Relaxed surfaces of WSi2 (C2/c)

Miller indices refer to the conventional cell with roughly a = 4.5 Å, b = 18.0 Å, c = 4.5 Å, beta = 120.1°. A slab's termination, or an adsorbate's site, needn't be the most stable one. Unless it was free, the lattice is the bulk crystal's, which may come from another functional.

A (010) slab (16 Si and 8 W atoms), relaxed in r2SCAN:
24
Lattice="4.5309 0 0 -2.25 3.9346 0 0 0 30.5386" pbc="T T F"
Si 2.798 2.32 7.339
Si 0.623 3.582 7.339
W 0.57 0.984 7.507
Si 1.693 0.333 9.617
Si -0.553 1.635 9.617
W 1.711 2.951 9.684
W 0.57 0.984 11.931
Si 2.838 2.299 11.899
Si 0.584 3.603 11.899
Si 1.703 0.298 14.161
Si -0.563 1.67 14.161
W 1.711 2.951 14.164
W 2.836 0.984 16.374
Si 0.578 2.265 16.378
Si -1.688 3.637 16.378
Si 3.963 0.332 18.639
Si 1.709 1.636 18.639
W -0.555 2.951 18.607
W 2.836 0.984 20.854
Si 0.568 2.3 20.921
Si -1.678 3.602 20.921
W -0.555 2.951 23.031
Si 3.923 0.352 23.2
Si 1.748 1.615 23.2

A (010) slab (16 Si and 8 W atoms), relaxed in r2SCAN:
24
Lattice="4.5309 0 0 -2.25 3.9346 0 0 0 30.4951" pbc="T T F"
Si 2.791 2.308 7.364
Si 0.631 3.594 7.364
W 0.57 0.984 7.624
Si 1.727 0.266 9.643
Si -0.586 1.701 9.643
W 1.711 2.951 9.684
W 2.836 0.984 11.867
Si 0.571 2.262 11.856
Si -1.681 3.64 11.856
Si 3.952 0.335 14.116
Si 1.719 1.632 14.116
W -0.555 2.951 14.113
W 2.836 0.984 16.382
Si 0.561 2.302 16.379
Si -1.671 3.6 16.379
Si 3.962 0.295 18.639
Si 1.709 1.673 18.639
W -0.555 2.951 18.628
W 0.57 0.984 20.811
Si 2.867 2.233 20.852
Si 0.554 3.669 20.852
W 1.711 2.951 22.871
Si 1.65 0.341 23.131
Si -0.51 1.626 23.131

A (11-2) slab (40 Si and 20 W atoms), relaxed in r2SCAN:
60
Lattice="7.8398 0 0 1.9595 9.0832 0 0 0 24.6442" pbc="T T F"
Si 8.434 5.392 7.283
Si 3.399 5.452 7.28
W 5.885 5.328 7.5
Si 4.629 7.584 7.67
Si 7.147 7.577 7.69
W 1.959 7.487 7.826
Si 1.247 0.709 7.913
Si 6.584 0.703 7.892
Si 5.296 2.889 8.037
W 3.888 0.744 8.096
Si 2.54 2.889 8.053
W 7.821 3.007 8.266
Si 4.571 4.994 9.54
W 1.969 4.996 9.574
Si 7.189 5.031 9.663
Si 3.269 7.241 9.926
Si 8.493 7.248 9.923
W 5.873 7.25 9.994
Si 2.606 0.435 10.193
Si 5.207 0.432 10.194
W 7.821 0.428 10.237
Si 6.497 2.677 10.384
Si 1.301 2.656 10.462
W 3.901 2.701 10.473
Si 8.48 4.714 11.843
W 5.889 4.707 11.899
Si 3.304 4.713 11.962
W 1.969 6.925 12.173
Si 4.587 6.958 12.191
Si 7.188 6.953 12.191
Si 1.298 0.133 12.453
Si 6.537 0.137 12.453
W 3.916 0.166 12.471
Si 2.581 2.378 12.682
W 7.837 2.384 12.745
Si 5.246 2.377 12.802
W 1.985 4.39 14.172
Si 4.584 4.435 14.182
Si 7.228 4.413 14.26
W 5.905 6.663 14.407
Si 3.28 6.656 14.452
Si 8.518 6.658 14.451
W 1.972 8.924 14.65
Si 4.576 8.933 14.718
Si 7.192 8.926 14.721
Si 6.537 2.06 14.981
Si 1.315 2.097 15.104
W 3.917 2.095 15.07
W 5.905 4.084 16.378
W 1.998 6.346 16.549
Si 3.346 4.201 16.591
Si 8.429 4.202 16.607
Si 4.638 6.382 16.731
Si 7.141 6.388 16.752
W 5.886 8.687 16.818
Si 3.216 8.589 16.974
Si 8.538 8.597 16.955
W 7.84 1.763 17.144
Si 2.487 1.638 17.364
Si 5.291 1.698 17.361

A (041) slab (32 Si and 16 W atoms), relaxed in r2SCAN:
48
Lattice="4.5309 0 0 -2.2346 11.964 0 0 0 25.6341" pbc="T T F"
Si 2.912 3.107 7.404
Si 1.746 6.125 7.431
Si 1.815 0.195 7.498
Si -1.585 9.199 7.534
W 0.632 4.041 8.382
W -0.525 7.018 8.417
W 4.049 1.064 8.483
W 0.648 9.984 8.514
Si 2.895 4.859 9.173
Si 1.756 7.855 9.212
Si 1.753 1.974 9.309
Si -1.644 10.933 9.364
Si -0.5 2.829 10.32
Si 0.65 5.845 10.308
Si -0.504 8.863 10.4
Si 0.645 11.823 10.363
W 1.777 3.764 11.318
W 2.905 6.765 11.254
W 0.624 0.719 11.423
W 1.767 9.686 11.382
Si 0.642 7.577 12.24
Si -0.509 4.631 12.293
Si -0.502 10.553 12.289
Si 2.873 1.626 12.353
Si 0.633 2.497 13.341
Si 1.782 5.502 13.281
Si 2.922 8.538 13.346
Si 1.778 11.514 13.394
W -0.5 6.408 14.211
W 2.878 3.363 14.316
W 0.653 9.406 14.252
W 1.749 0.363 14.38
Si -1.607 10.228 15.234
Si 4.004 1.282 15.326
Si 0.624 4.299 15.314
Si 1.775 7.268 15.271
Si 2.902 5.154 16.325
Si -0.467 8.158 16.27
Si 0.664 11.236 16.422
Si 1.759 2.268 16.461
W 1.772 9.107 17.121
W 0.649 0.109 17.217
W 0.605 6.063 17.151
W -0.508 3.086 17.252
Si 2.84 6.933 18.136
Si -0.526 9.892 18.1
Si 2.908 1.003 18.203
Si 1.743 4.02 18.23
